Relaxed structures from a DFT study of these cases:
- a 2-atom Nb cluster on monolayer WSe2
- a single Nb adatom on monolayer WSe2
- a 3-atom Nb cluster on monolayer WSe2
- a 4-atom Nb cluster on monolayer WSe2
- a 5-atom Nb cluster on monolayer WSe2
- a 6-atom Nb cluster on monolayer WSe2

They can include metastable forms and reference structures, such as a clean host or a free molecule. Learned potentials proposed many of the starting structures, and made any amorphous part.

A slab (Nb3Se32W16, net moment 1 μB), relaxed in PBEsol:
51
Lattice="13.0828 0 0 6.5414 11.33 0 0 0 21.6103" pbc="T T F"
Se 1.629 0.95 1.929
Se 4.922 0.951 1.946
Se 3.281 3.777 1.944
Se 9.812 3.769 1.946
Se 13.08 3.785 1.943
Se 4.916 6.603 1.946
Se 8.188 6.594 1.94
Se 14.725 6.607 1.938
Se 6.533 9.446 1.917
Se 16.35 9.44 1.943
Se 8.162 0.932 1.962
Se 11.446 0.943 1.956
Se 6.544 3.781 1.953
Se 11.451 6.641 2.003
Se 9.849 9.442 2.015
Se 13.041 9.418 2.03
W 3.271 0.063 3.619
W 4.91 2.83 3.627
W 8.177 2.83 3.625
W 11.45 2.838 3.624
W 14.718 2.836 3.608
W 9.816 5.649 3.63
W 3.273 5.663 3.619
W 6.548 5.668 3.624
W 13.106 5.664 3.623
W 4.914 8.498 3.609
W 8.142 8.492 3.598
W 14.748 8.471 3.625
W 6.552 11.318 3.617
W 16.35 11.322 3.626
W 6.524 0.018 3.653
W 11.426 8.468 3.74
Se 11.456 0.939 5.287
Se 1.622 0.967 5.302
Se 4.896 0.961 5.328
Se 8.186 0.952 5.307
Se 3.269 3.778 5.29
Se 6.543 3.781 5.299
Se 9.807 3.76 5.305
Se 13.095 3.769 5.295
Se 4.906 6.61 5.29
Se 8.203 6.638 5.309
Se 14.732 6.597 5.31
Se 6.539 9.435 5.304
Se 16.376 9.435 5.296
Se 9.641 9.542 5.341
Se 13.171 9.459 5.339
Se 11.438 6.482 5.394
Nb 11.298 8.45 7.005
Nb 9.363 7.118 7.678
Nb 9.157 9.399 7.852

A slab (Nb3Se32W16, net moment 1 μB), relaxed in rev-vdW-DF2:
51
Lattice="13.2181 0 0 6.609 11.4472 0 0 0 21.8338" pbc="T T F"
Se 6.601 9.542 1.948
Se 8.247 0.943 1.992
Se 1.647 0.959 1.959
Se 4.972 0.961 1.977
Se 11.563 0.952 1.986
Se 3.315 3.816 1.974
Se 6.612 3.82 1.983
Se 9.913 3.807 1.975
Se 13.216 3.821 1.97
Se 4.967 6.672 1.975
Se 8.272 6.665 1.972
Se 11.57 6.705 2.029
Se 14.879 6.678 1.969
Se 9.947 9.54 2.044
Se 16.517 9.537 1.976
Se 13.181 9.517 2.057
W 14.869 2.865 3.646
W 4.964 8.586 3.648
W 8.227 8.583 3.639
W 6.592 0.016 3.689
W 3.304 0.061 3.657
W 4.961 2.861 3.665
W 8.261 2.86 3.664
W 11.569 2.867 3.66
W 3.308 5.723 3.656
W 6.614 5.726 3.662
W 9.918 5.706 3.667
W 13.243 5.719 3.657
W 14.896 8.562 3.667
W 6.618 11.436 3.654
W 16.518 11.439 3.665
W 11.548 8.556 3.772
Se 11.574 0.95 5.333
Se 1.638 0.978 5.346
Se 3.303 3.818 5.336
Se 6.611 3.821 5.347
Se 13.23 3.808 5.341
Se 4.958 6.678 5.339
Se 6.602 9.535 5.348
Se 16.544 9.533 5.344
Se 4.949 0.972 5.372
Se 8.269 0.961 5.354
Se 9.909 3.798 5.351
Se 11.56 6.552 5.427
Se 8.288 6.705 5.355
Se 14.884 6.664 5.355
Se 9.754 9.634 5.39
Se 13.295 9.557 5.386
Nb 11.408 8.507 7.111
Nb 9.436 7.199 7.781
Nb 9.272 9.498 7.94

A slab (Nb4Se32W16), relaxed in r2SCAN+rVV10:
52
Lattice="13.1976 0 0 6.5988 11.4295 0 0 0 21.8" pbc="T T F"
Se 1.655 0.945 2.016
Se 4.944 0.946 2.017
Se 8.251 0.962 2.027
Se 11.548 0.961 2.026
Se 3.298 3.806 2.006
Se 6.602 3.785 1.991
Se 9.898 3.801 2.016
Se 13.194 3.787 1.992
Se 4.935 6.676 1.982
Se 8.249 6.669 1.981
Se 11.551 6.671 1.98
Se 14.863 6.678 1.982
Se 6.588 9.539 1.993
Se 9.9 9.544 1.969
Se 13.21 9.54 1.993
Se 16.498 9.539 2.016
W 6.574 5.698 3.623
W 13.221 5.7 3.622
W 8.261 8.596 3.625
W 11.533 8.594 3.625
W 0.002 -0.001 3.679
W 6.596 0 3.68
W 9.899 0.008 3.689
W 1.647 2.854 3.669
W 4.949 2.855 3.67
W 8.241 2.867 3.69
W 11.552 2.865 3.689
W 9.9 5.709 3.661
W 16.497 5.72 3.661
W 4.952 8.569 3.665
W 14.843 8.569 3.664
W 9.896 11.411 3.679
Se 1.654 0.951 5.343
Se 4.944 0.952 5.34
Se 3.298 3.813 5.327
Se 6.588 3.832 5.337
Se 13.207 3.83 5.336
Se 4.96 6.661 5.324
Se 8.227 6.665 5.289
Se 11.572 6.664 5.291
Se 14.838 6.661 5.324
Se 6.617 9.507 5.326
Se 13.18 9.508 5.325
Se 16.497 9.518 5.332
Se 8.242 0.954 5.35
Se 11.556 0.953 5.351
Se 9.898 3.837 5.374
Se 9.897 9.469 5.359
Nb 7.993 6.574 7.829
Nb 11.793 6.59 7.835
Nb 9.896 5.231 7.926
Nb 9.89 7.897 8.016

A slab (Nb4Se32W16), relaxed in r2SCAN+rVV10:
52
Lattice="13.1976 0 0 6.5988 11.4295 0 0 0 21.8" pbc="T T F"
Se 1.669 0.961 1.986
Se 4.951 0.954 2.01
Se 8.229 0.958 1.984
Se 11.549 0.953 1.96
Se 3.298 3.81 2.02
Se 6.597 3.811 2.018
Se 9.884 3.824 1.985
Se 13.215 3.822 1.985
Se 4.949 6.665 2.019
Se 8.246 6.665 2.007
Se 11.548 6.668 2.005
Se 14.85 6.667 2.01
Se 6.603 9.505 1.985
Se 9.899 9.525 2.005
Se 13.199 9.526 2.006
Se 16.494 9.504 1.984
W 11.547 2.873 3.614
W 6.612 11.42 3.614
W 16.483 11.421 3.613
W 8.261 2.849 3.666
W 14.832 2.848 3.671
W 4.948 2.852 3.68
W 6.603 5.717 3.68
W 9.897 5.718 3.668
W 13.197 5.717 3.669
W 16.491 5.716 3.681
W 8.251 8.57 3.668
W 11.548 8.572 3.67
W 14.845 8.572 3.67
W 18.146 8.587 3.667
W 9.899 11.428 3.67
W 13.196 11.428 3.671
Se 1.627 0.939 5.334
Se 4.949 0.948 5.341
Se 8.274 0.942 5.332
Se 11.549 0.953 5.328
Se 3.291 3.805 5.338
Se 6.608 3.805 5.335
Se 9.918 3.797 5.331
Se 13.174 3.798 5.334
Se 4.95 6.678 5.336
Se 8.252 6.67 5.342
Se 11.548 6.669 5.335
Se 14.842 6.67 5.341
Se 6.599 9.548 5.331
Se 9.899 9.523 5.335
Se 13.197 9.524 5.337
Se 16.499 9.551 5.332
Nb 10.304 0.235 7.641
Nb 12.811 0.235 7.64
Nb 11.558 2.406 7.638
Nb 11.561 0.962 9.726

A slab (Nb4Se32W16, net moment 2 μB), relaxed in r2SCAN+rVV10:
52
Lattice="13.1976 0 0 6.5988 11.4295 0 0 0 21.8" pbc="T T F"
Se 1.644 0.949 1.993
Se 4.952 0.945 1.977
Se 8.265 0.958 1.988
Se 11.553 0.951 2.009
Se 3.294 3.816 1.977
Se 6.604 3.813 2.003
Se 9.895 3.807 2.017
Se 13.184 3.811 1.995
Se 4.963 6.679 1.988
Se 8.245 6.666 2.017
Se 11.541 6.663 2.011
Se 14.841 6.672 1.993
Se 6.6 9.53 2.009
Se 9.893 9.512 1.995
Se 13.198 9.517 1.993
Se 16.501 9.527 2.002
W 6.624 0.003 3.639
W 4.942 2.853 3.642
W 14.84 2.86 3.646
W 3.314 5.735 3.639
W 9.896 11.422 3.646
W 0.001 0 3.673
W 9.899 0.001 3.668
W 8.246 2.841 3.674
W 11.55 2.853 3.677
W 6.583 5.72 3.673
W 9.893 5.712 3.682
W 13.2 5.71 3.667
W 4.951 8.572 3.668
W 8.246 8.576 3.677
W 11.544 8.576 3.667
W 14.847 8.572 3.662
Se 8.247 0.943 5.343
Se 11.548 0.948 5.343
Se 1.678 0.969 5.348
Se 4.951 0.952 5.297
Se 3.3 3.812 5.297
Se 9.894 3.803 5.343
Se 13.206 3.806 5.337
Se 4.94 6.67 5.343
Se 8.241 6.667 5.343
Se 11.552 6.669 5.334
Se 14.856 6.665 5.324
Se 6.595 9.527 5.343
Se 9.899 9.534 5.337
Se 13.2 9.533 5.324
Se 16.496 9.524 5.331
Se 6.568 3.792 5.352
Nb 4.858 1.27 7.953
Nb 2.51 1.45 7.967
Nb 5.873 3.39 7.969
Nb 3.532 3.575 7.953

A slab (Nb4Se32W16), relaxed in r2SCAN+rVV10:
52
Lattice="13.1976 0 0 6.5988 11.4295 0 0 0 21.8" pbc="T T F"
Se 1.65 0.954 2.006
Se 4.95 0.952 2.009
Se 8.248 0.952 2.017
Se 11.546 0.952 2.009
Se 3.299 3.809 2.006
Se 6.595 3.79 1.983
Se 9.902 3.789 1.982
Se 13.199 3.809 2.006
Se 4.93 6.674 1.983
Se 8.248 6.667 1.963
Se 11.567 6.674 1.983
Se 14.847 6.668 2.009
Se 6.583 9.538 1.982
Se 9.913 9.538 1.983
Se 13.198 9.525 2.017
Se 16.496 9.525 2.017
W 6.583 5.706 3.614
W 9.914 5.705 3.614
W 8.248 8.591 3.614
W 0.001 0.001 3.669
W 3.299 0.001 3.67
W 6.594 0.003 3.679
W 9.903 0.003 3.679
W 1.65 2.857 3.672
W 4.948 2.857 3.67
W 8.249 2.875 3.667
W 11.549 2.857 3.669
W 3.299 5.713 3.67
W 13.198 5.714 3.67
W 4.965 8.564 3.667
W 11.533 8.563 3.667
W 14.847 8.566 3.679
Se 1.65 0.952 5.337
Se 4.945 0.955 5.341
Se 8.248 0.963 5.337
Se 11.552 0.955 5.34
Se 3.3 3.81 5.337
Se 6.601 3.835 5.335
Se 9.897 3.834 5.335
Se 13.197 3.81 5.337
Se 4.972 6.657 5.335
Se 8.25 6.667 5.327
Se 11.525 6.656 5.335
Se 14.847 6.662 5.341
Se 6.619 9.511 5.335
Se 9.877 9.51 5.335
Se 13.188 9.519 5.337
Se 16.506 9.519 5.336
Nb 6.994 5.945 7.629
Nb 9.501 5.946 7.638
Nb 8.248 8.117 7.633
Nb 8.243 6.671 9.718

A slab (Nb4Se32W16), relaxed in r2SCAN+rVV10:
52
Lattice="13.1976 0 0 6.5988 11.4295 0 0 0 21.8" pbc="T T F"
Se 6.574 3.824 1.943
Se 9.924 3.813 1.938
Se 8.248 6.679 1.941
Se 1.654 0.945 2
Se 3.304 3.788 1.993
Se 13.195 3.789 1.997
Se 4.937 6.67 1.954
Se 11.561 6.669 1.959
Se 14.848 6.687 2.002
Se 6.603 9.538 1.96
Se 9.896 9.537 1.961
Se 13.198 9.547 2.016
Se 16.488 9.542 2.027
Se 5.02 0.915 2.09
Se 8.222 0.938 2.088
Se 11.498 0.921 2.054
W 8.246 2.967 3.609
W 3.313 5.706 3.641
W 6.599 5.725 3.612
W 9.895 5.717 3.607
W 13.189 5.709 3.643
W 4.99 8.561 3.624
W 8.249 8.574 3.627
W 11.512 8.569 3.631
W 1.652 2.847 3.665
W 4.981 2.894 3.664
W 11.522 2.868 3.664
W 14.835 8.607 3.67
W 6.606 11.402 3.661
W 9.884 11.392 3.665
W 16.457 11.396 3.739
W 13.251 11.339 3.785
Se 1.647 0.94 5.329
Se 3.304 3.816 5.323
Se 13.192 3.812 5.316
Se 6.604 3.87 5.316
Se 9.896 3.862 5.31
Se 4.97 6.661 5.294
Se 8.248 6.67 5.277
Se 11.522 6.65 5.29
Se 14.85 6.652 5.305
Se 6.613 9.501 5.317
Se 9.879 9.499 5.325
Se 4.916 0.958 5.373
Se 11.572 0.957 5.371
Se 13.12 9.367 5.439
Se 16.558 9.407 5.419
Se 8.282 1.23 5.47
Nb 13.439 11.345 7.024
Nb 16.22 11.352 7.114
Nb 14.758 9.29 7.599
Nb 14.941 11.013 9.307

A slab (Nb4Se32W16, net moment 2 μB), relaxed in PBEsol:
52
Lattice="13.0828 0 0 6.5414 11.33 0 0 0 21.6103" pbc="T T F"
Se 1.627 0.94 1.948
Se 4.91 0.934 1.936
Se 8.195 0.952 1.947
Se 3.264 3.785 1.936
Se 4.922 6.621 1.947
Se 11.455 0.942 1.973
Se 6.549 3.781 1.962
Se 9.809 3.773 1.979
Se 13.067 3.778 1.953
Se 8.172 6.608 1.979
Se 11.44 6.605 1.972
Se 14.712 6.614 1.951
Se 6.544 9.449 1.972
Se 9.805 9.428 1.953
Se 13.084 9.434 1.951
Se 16.359 9.445 1.963
W 0.006 0.003 3.646
W 6.569 0.002 3.607
W 9.812 0.002 3.637
W 4.902 2.83 3.607
W 8.171 2.816 3.644
W 11.451 2.829 3.646
W 14.708 2.83 3.61
W 3.286 5.688 3.607
W 6.525 5.668 3.643
W 13.085 5.659 3.634
W 4.908 8.496 3.637
W 8.175 8.502 3.646
W 11.444 8.503 3.634
W 14.719 8.498 3.629
W 9.805 11.323 3.61
W 9.806 5.661 3.651
Se 4.907 0.942 5.264
Se 8.172 0.936 5.323
Se 11.447 0.94 5.321
Se 1.669 0.963 5.333
Se 3.269 3.778 5.264
Se 6.507 3.757 5.336
Se 9.807 3.769 5.321
Se 13.096 3.771 5.313
Se 4.897 6.609 5.323
Se 8.168 6.609 5.321
Se 11.452 6.612 5.309
Se 14.727 6.608 5.298
Se 6.537 9.443 5.32
Se 13.086 9.449 5.298
Se 16.352 9.441 5.307
Se 9.814 9.455 5.313
Nb 4.804 1.248 7.891
Nb 2.467 1.425 7.898
Nb 5.821 3.36 7.9
Nb 3.486 3.539 7.891

A slab (Nb4Se32W16, net moment 2 μB), relaxed in rev-vdW-DF2:
52
Lattice="13.2181 0 0 6.609 11.4472 0 0 0 21.8338" pbc="T T F"
Se 1.645 0.95 1.977
Se 4.96 0.945 1.968
Se 8.279 0.961 1.976
Se 11.572 0.952 2
Se 3.298 3.824 1.968
Se 6.616 3.819 1.991
Se 9.91 3.813 2.007
Se 13.204 3.817 1.983
Se 4.972 6.689 1.976
Se 8.257 6.676 2.007
Se 11.558 6.673 2.001
Se 14.864 6.683 1.981
Se 6.611 9.546 2
Se 9.907 9.527 1.983
Se 13.219 9.532 1.981
Se 16.527 9.542 1.992
W 6.637 0 3.645
W 4.954 2.86 3.647
W 14.86 2.858 3.649
W 3.319 5.748 3.645
W 9.905 11.44 3.649
W 0.005 0.003 3.682
W 9.914 0.001 3.674
W 8.257 2.846 3.68
W 11.569 2.858 3.683
W 6.593 5.727 3.68
W 9.907 5.72 3.688
W 13.221 5.718 3.672
W 4.958 8.585 3.674
W 8.259 8.59 3.683
W 11.563 8.59 3.672
W 14.871 8.586 3.667
Se 4.959 0.95 5.31
Se 3.302 3.82 5.31
Se 14.878 6.677 5.346
Se 13.222 9.546 5.346
Se 8.258 0.946 5.367
Se 11.565 0.949 5.366
Se 1.683 0.972 5.378
Se 6.576 3.797 5.381
Se 9.909 3.808 5.367
Se 13.228 3.811 5.359
Se 4.948 6.679 5.367
Se 8.253 6.677 5.367
Se 11.57 6.68 5.356
Se 6.605 9.541 5.366
Se 16.521 9.539 5.354
Se 9.915 9.55 5.359
Nb 4.852 1.267 7.979
Nb 2.499 1.444 8
Nb 5.875 3.392 7.995
Nb 3.526 3.571 7.979

A slab (Nb4Se32W16), relaxed in PBEsol:
52
Lattice="13.0828 0 0 6.5414 11.33 0 0 0 21.6103" pbc="T T F"
Se 6.51 3.788 1.892
Se 9.843 3.777 1.884
Se 4.89 6.609 1.905
Se 8.176 6.624 1.888
Se 11.465 6.612 1.91
Se 6.549 9.459 1.91
Se 9.809 9.459 1.914
Se 1.64 0.938 1.963
Se 11.385 0.902 2.028
Se 3.275 3.754 1.957
Se 13.081 3.756 1.958
Se 14.719 6.636 1.967
Se 13.095 9.477 1.985
Se 16.339 9.468 2.003
Se 4.988 0.899 2.06
Se 8.149 0.921 2.059
W 1.637 2.822 3.637
W 11.416 2.844 3.63
W 4.94 2.866 3.634
W 8.175 2.952 3.564
W 3.285 5.661 3.611
W 6.543 5.675 3.567
W 9.807 5.666 3.562
W 13.075 5.662 3.61
W 4.958 8.482 3.583
W 8.177 8.499 3.586
W 11.409 8.495 3.589
W 6.549 11.298 3.63
W 9.8 11.292 3.635
W 14.704 8.524 3.657
W 16.305 11.297 3.735
W 13.138 11.244 3.778
Se 8.178 6.611 5.241
Se 1.632 0.93 5.307
Se 3.277 3.784 5.298
Se 6.551 3.844 5.287
Se 9.805 3.834 5.283
Se 13.073 3.781 5.291
Se 4.938 6.601 5.266
Se 11.413 6.591 5.259
Se 14.719 6.588 5.296
Se 6.56 9.413 5.292
Se 9.791 9.411 5.299
Se 4.865 0.956 5.366
Se 11.481 0.958 5.358
Se 8.193 1.243 5.424
Se 12.985 9.266 5.415
Se 16.438 9.298 5.399
Nb 13.336 11.236 6.988
Nb 16.076 11.244 7.033
Nb 14.653 9.157 7.483
Nb 14.875 10.836 9.21

A slab (Nb4Se32W16), relaxed in rev-vdW-DF2:
52
Lattice="13.2181 0 0 6.609 11.4472 0 0 0 21.8338" pbc="T T F"
Se 6.579 3.831 1.925
Se 9.942 3.82 1.919
Se 4.942 6.678 1.94
Se 8.26 6.691 1.927
Se 11.582 6.678 1.943
Se 6.616 9.554 1.946
Se 9.91 9.556 1.947
Se 1.658 0.948 1.995
Se 11.516 0.919 2.044
Se 3.308 3.795 1.989
Se 13.217 3.796 1.991
Se 14.87 6.696 1.995
Se 13.228 9.572 2.023
Se 16.51 9.559 2.02
Se 5.029 0.914 2.086
Se 8.233 0.94 2.075
W 8.258 2.976 3.6
W 6.608 5.733 3.613
W 9.911 5.725 3.608
W 5.001 8.571 3.623
W 8.263 8.588 3.63
W 11.524 8.576 3.628
W 1.654 2.851 3.677
W 4.99 2.896 3.672
W 11.536 2.871 3.668
W 3.316 5.72 3.651
W 13.21 5.722 3.653
W 14.865 8.599 3.693
W 6.616 11.42 3.669
W 9.901 11.411 3.677
W 13.272 11.38 3.81
W 16.481 11.419 3.751
Se 3.312 3.823 5.347
Se 13.207 3.818 5.339
Se 6.621 3.876 5.336
Se 9.906 3.867 5.329
Se 4.983 6.672 5.317
Se 8.262 6.679 5.294
Se 11.535 6.66 5.313
Se 14.873 6.653 5.348
Se 6.624 9.512 5.338
Se 9.895 9.51 5.348
Se 1.647 0.94 5.357
Se 4.915 0.971 5.414
Se 11.588 0.96 5.396
Se 13.139 9.376 5.44
Se 16.588 9.428 5.423
Se 8.293 1.212 5.452
Nb 13.472 11.348 7.096
Nb 16.179 11.33 7.216
Nb 14.762 9.259 7.622
Nb 14.89 11.009 9.36

A slab (Nb5Se32W16, net moment 3 μB), relaxed in r2SCAN+rVV10:
53
Lattice="13.1976 0 0 6.5988 11.4295 0 0 0 21.8" pbc="T T F"
Se 1.647 0.949 1.974
Se 4.961 0.952 1.98
Se 8.245 0.959 1.991
Se 11.54 0.952 1.982
Se 3.304 3.806 1.968
Se 9.885 3.803 1.992
Se 13.186 3.81 1.958
Se 4.991 6.671 2.049
Se 11.544 6.666 1.98
Se 14.874 6.663 2.011
Se 6.595 9.533 1.977
Se 9.896 9.517 1.987
Se 13.205 9.521 1.998
Se 16.494 9.532 1.981
Se 6.609 3.853 2.061
Se 8.216 6.647 2.06
W 3.302 0.001 3.638
W 13.192 0.003 3.648
W 4.941 2.852 3.643
W 11.548 2.857 3.643
W 14.825 2.863 3.627
W 13.182 5.694 3.636
W 9.893 0.002 3.654
W 8.256 2.833 3.678
W 3.334 5.676 3.661
W 9.925 5.691 3.66
W 8.228 8.604 3.655
W 11.549 8.563 3.656
W 14.863 8.593 3.659
W 18.14 8.622 3.652
W 13.205 11.428 3.659
W 6.577 5.713 3.769
Se 4.938 0.945 5.31
Se 8.254 0.931 5.34
Se 1.65 0.962 5.303
Se 11.549 0.959 5.311
Se 3.287 3.784 5.294
Se 9.911 3.794 5.333
Se 13.197 3.805 5.316
Se 14.843 6.635 5.308
Se 8.35 6.716 5.344
Se 11.571 6.66 5.323
Se 6.592 9.546 5.334
Se 9.901 9.541 5.311
Se 13.199 9.52 5.323
Se 16.491 9.549 5.339
Se 6.595 3.683 5.47
Se 4.838 6.777 5.461
Nb 6.59 5.774 7.019
Nb 3.185 3.713 7.922
Nb 15.228 5.787 7.855
Nb 5.581 3.785 7.997
Nb 4.317 6.193 8.088

A slab (Nb5Se32W16, net moment 1 μB), relaxed in r2SCAN+rVV10:
53
Lattice="13.1976 0 0 6.5988 11.4295 0 0 0 21.8" pbc="T T F"
Se 4.954 0.944 1.974
Se 1.635 0.969 2.001
Se 8.249 0.952 1.98
Se 11.541 0.956 1.993
Se 3.297 3.786 1.958
Se 6.603 3.807 1.968
Se 9.899 3.809 1.981
Se 13.193 3.849 2.05
Se 4.97 6.682 1.958
Se 8.258 6.668 1.975
Se 11.568 6.655 2.015
Se 14.848 6.669 2.047
Se 6.578 9.529 2.001
Se 9.892 9.529 1.975
Se 13.218 9.515 2.013
Se 16.462 9.51 2.048
W 3.299 0.004 3.644
W 6.604 0.017 3.649
W 4.952 2.855 3.633
W 8.245 2.858 3.646
W 3.366 5.674 3.621
W 6.602 5.712 3.634
W 9.885 5.7 3.649
W 8.244 8.57 3.644
W 11.539 8.579 3.636
W 9.883 0.027 3.66
W 13.184 0.007 3.665
W 1.674 2.874 3.668
W 11.516 2.854 3.66
W 13.195 5.759 3.716
W 4.945 8.541 3.669
W 14.805 8.555 3.714
Se 1.658 0.952 5.316
Se 4.946 0.966 5.31
Se 8.237 0.968 5.327
Se 11.539 0.957 5.333
Se 3.336 3.798 5.325
Se 6.599 3.809 5.3
Se 9.879 3.81 5.327
Se 4.977 6.639 5.324
Se 8.237 6.664 5.308
Se 6.602 9.518 5.316
Se 9.884 9.535 5.306
Se 13.184 3.768 5.361
Se 11.464 6.721 5.392
Se 13.105 9.574 5.391
Se 16.524 9.559 5.362
Se 15.047 6.555 5.463
Nb 13.309 5.872 7.125
Nb 14.752 8.399 7.126
Nb 12.243 8.162 7.732
Nb 15.444 6.318 8.411
Nb 13.599 7.391 9.477

A slab (Nb5Se32W16, net moment 1 μB), relaxed in r2SCAN+rVV10:
53
Lattice="13.1976 0 0 6.5988 11.4295 0 0 0 21.8" pbc="T T F"
Se 8.248 0.95 2.005
Se 1.655 0.956 2.029
Se 4.941 0.957 2.001
Se 11.554 0.951 2.021
Se 3.3 3.8 2.001
Se 6.598 3.809 2
Se 9.897 3.785 1.979
Se 13.205 3.791 2.001
Se 4.946 6.669 2.005
Se 8.227 6.679 1.979
Se 11.538 6.661 1.951
Se 14.864 6.667 1.98
Se 6.6 9.53 2.022
Se 9.886 9.54 2.001
Se 13.206 9.539 1.98
Se 16.514 9.534 1.998
W 9.873 5.7 3.616
W 13.196 5.718 3.624
W 11.55 8.569 3.624
W 14.856 8.577 3.643
W 0.006 0.004 3.693
W 3.315 0.009 3.684
W 6.583 0.011 3.661
W 1.665 2.867 3.684
W 4.95 2.858 3.668
W 8.249 2.857 3.664
W 11.54 2.866 3.673
W 3.301 5.696 3.661
W 6.599 5.716 3.664
W 8.252 8.561 3.673
W 18.144 8.571 3.678
W 16.494 11.428 3.678
Se 8.239 0.955 5.336
Se 11.543 0.961 5.347
Se 6.602 3.811 5.333
Se 9.893 3.826 5.334
Se 4.947 6.658 5.336
Se 8.26 6.654 5.334
Se 11.527 6.655 5.254
Se 14.827 6.671 5.317
Se 6.603 9.516 5.347
Se 13.191 9.505 5.317
Se 16.489 9.52 5.339
Se 1.659 0.958 5.357
Se 4.958 0.962 5.354
Se 3.312 3.813 5.354
Se 13.188 3.852 5.353
Se 9.93 9.496 5.353
Nb 11.392 6.577 7.846
Nb 13.092 4.711 7.946
Nb 14.114 6.686 7.937
Nb 12.847 8.88 7.937
Nb 10.625 8.983 7.946

A slab (Nb5Se32W16, net moment 1 μB), relaxed in r2SCAN+rVV10:
53
Lattice="13.1976 0 0 6.5988 11.4295 0 0 0 21.8" pbc="T T F"
Se 4.952 0.944 1.972
Se 1.636 0.969 2
Se 8.251 0.952 1.977
Se 11.541 0.956 1.994
Se 3.296 3.786 1.956
Se 6.605 3.806 1.965
Se 9.9 3.808 1.977
Se 4.968 6.681 1.957
Se 8.258 6.669 1.972
Se 11.566 6.655 2.014
Se 14.846 6.668 2.047
Se 6.577 9.528 2.001
Se 9.891 9.528 1.973
Se 13.217 9.515 2.012
Se 16.46 9.508 2.05
Se 13.193 3.85 2.05
W 3.299 0.003 3.644
W 6.606 0.019 3.647
W 4.953 2.856 3.632
W 8.248 2.858 3.644
W 3.368 5.675 3.623
W 6.603 5.713 3.632
W 9.884 5.7 3.648
W 8.245 8.57 3.644
W 11.539 8.579 3.636
W 9.883 0.028 3.66
W 13.186 0.007 3.665
W 1.675 2.876 3.67
W 11.516 2.857 3.661
W 13.194 5.761 3.718
W 4.946 8.541 3.67
W 14.804 8.554 3.716
Se 1.657 0.953 5.317
Se 4.947 0.965 5.307
Se 8.238 0.97 5.328
Se 11.539 0.957 5.334
Se 3.339 3.798 5.327
Se 6.6 3.809 5.299
Se 9.877 3.811 5.328
Se 4.979 6.639 5.326
Se 8.237 6.663 5.308
Se 6.602 9.518 5.318
Se 9.885 9.532 5.309
Se 13.183 3.771 5.364
Se 11.457 6.721 5.393
Se 13.105 9.577 5.393
Se 16.521 9.557 5.363
Se 15.049 6.552 5.467
Nb 13.297 5.881 7.121
Nb 14.748 8.401 7.123
Nb 12.222 8.179 7.707
Nb 15.419 6.332 8.434
Nb 13.552 7.413 9.468

A slab (Nb5Se32W16, net moment 1 μB), relaxed in PBEsol:
53
Lattice="13.0828 0 0 6.5414 11.33 0 0 0 21.6103" pbc="T T F"
Se 9.809 3.749 1.934
Se 8.151 6.621 1.934
Se 11.441 6.605 1.915
Se 14.739 6.607 1.937
Se 13.091 9.46 1.937
Se 1.643 0.949 1.994
Se 4.896 0.947 1.965
Se 8.174 0.941 1.967
Se 11.455 0.942 1.981
Se 3.268 3.767 1.965
Se 6.536 3.773 1.965
Se 13.093 3.756 1.959
Se 4.902 6.608 1.967
Se 6.543 9.45 1.981
Se 9.8 9.461 1.959
Se 16.371 9.452 1.955
W 6.525 0.01 3.633
W 4.903 2.83 3.641
W 8.179 2.834 3.632
W 11.438 2.845 3.637
W 3.271 5.646 3.633
W 9.781 5.647 3.579
W 6.544 5.666 3.632
W 13.089 5.665 3.591
W 8.183 8.483 3.637
W 11.45 8.503 3.591
W 14.725 8.502 3.606
W 17.986 8.496 3.643
W 16.35 11.328 3.643
W 0.006 0.004 3.663
W 3.287 0.005 3.658
W 1.648 2.845 3.658
Se 11.428 6.598 5.218
Se 1.644 0.949 5.337
Se 4.916 0.949 5.337
Se 8.169 0.947 5.31
Se 11.441 0.956 5.32
Se 3.28 3.783 5.337
Se 6.543 3.778 5.309
Se 9.81 3.799 5.31
Se 13.068 3.822 5.333
Se 4.905 6.601 5.31
Se 8.195 6.597 5.31
Se 14.697 6.617 5.294
Se 6.548 9.43 5.32
Se 9.844 9.406 5.333
Se 13.079 9.42 5.294
Se 16.344 9.436 5.31
Nb 11.271 6.506 7.774
Nb 12.971 4.641 7.883
Nb 13.982 6.619 7.885
Nb 12.722 8.799 7.885
Nb 10.505 8.912 7.883

A slab (Nb5Se32W16, net moment 1 μB), relaxed in rev-vdW-DF2:
53
Lattice="13.2181 0 0 6.609 11.4472 0 0 0 21.8338" pbc="T T F"
Se 11.559 6.674 1.948
Se 1.659 0.958 2.022
Se 4.947 0.957 1.993
Se 8.259 0.952 1.995
Se 11.574 0.953 2.011
Se 3.303 3.806 1.994
Se 6.603 3.812 1.992
Se 9.911 3.789 1.964
Se 13.227 3.797 1.989
Se 4.953 6.677 1.995
Se 8.237 6.688 1.964
Se 14.888 6.675 1.967
Se 6.612 9.547 2.011
Se 16.54 9.549 1.983
Se 9.902 9.557 1.989
Se 13.225 9.556 1.967
W 9.881 5.705 3.619
W 13.224 5.722 3.633
W 11.567 8.591 3.633
W 14.879 8.59 3.643
W 0.007 0.004 3.7
W 3.32 0.005 3.694
W 6.594 0.011 3.669
W 1.664 2.873 3.694
W 4.954 2.86 3.678
W 8.262 2.862 3.669
W 11.557 2.875 3.676
W 3.307 5.705 3.669
W 6.61 5.724 3.669
W 8.268 8.571 3.676
W 18.172 8.584 3.68
W 16.519 11.446 3.68
Se 11.544 6.665 5.268
Se 14.853 6.686 5.337
Se 13.217 9.52 5.337
Se 1.661 0.959 5.383
Se 4.967 0.959 5.381
Se 8.254 0.957 5.356
Se 11.559 0.964 5.366
Se 3.314 3.822 5.381
Se 6.611 3.817 5.355
Se 9.908 3.834 5.355
Se 13.206 3.859 5.381
Se 4.956 6.67 5.356
Se 8.275 6.664 5.355
Se 6.615 9.528 5.366
Se 9.945 9.507 5.381
Se 16.515 9.535 5.356
Nb 11.417 6.591 7.862
Nb 13.115 4.708 7.99
Nb 14.141 6.695 7.976
Nb 12.868 8.899 7.976
Nb 10.634 9.004 7.99
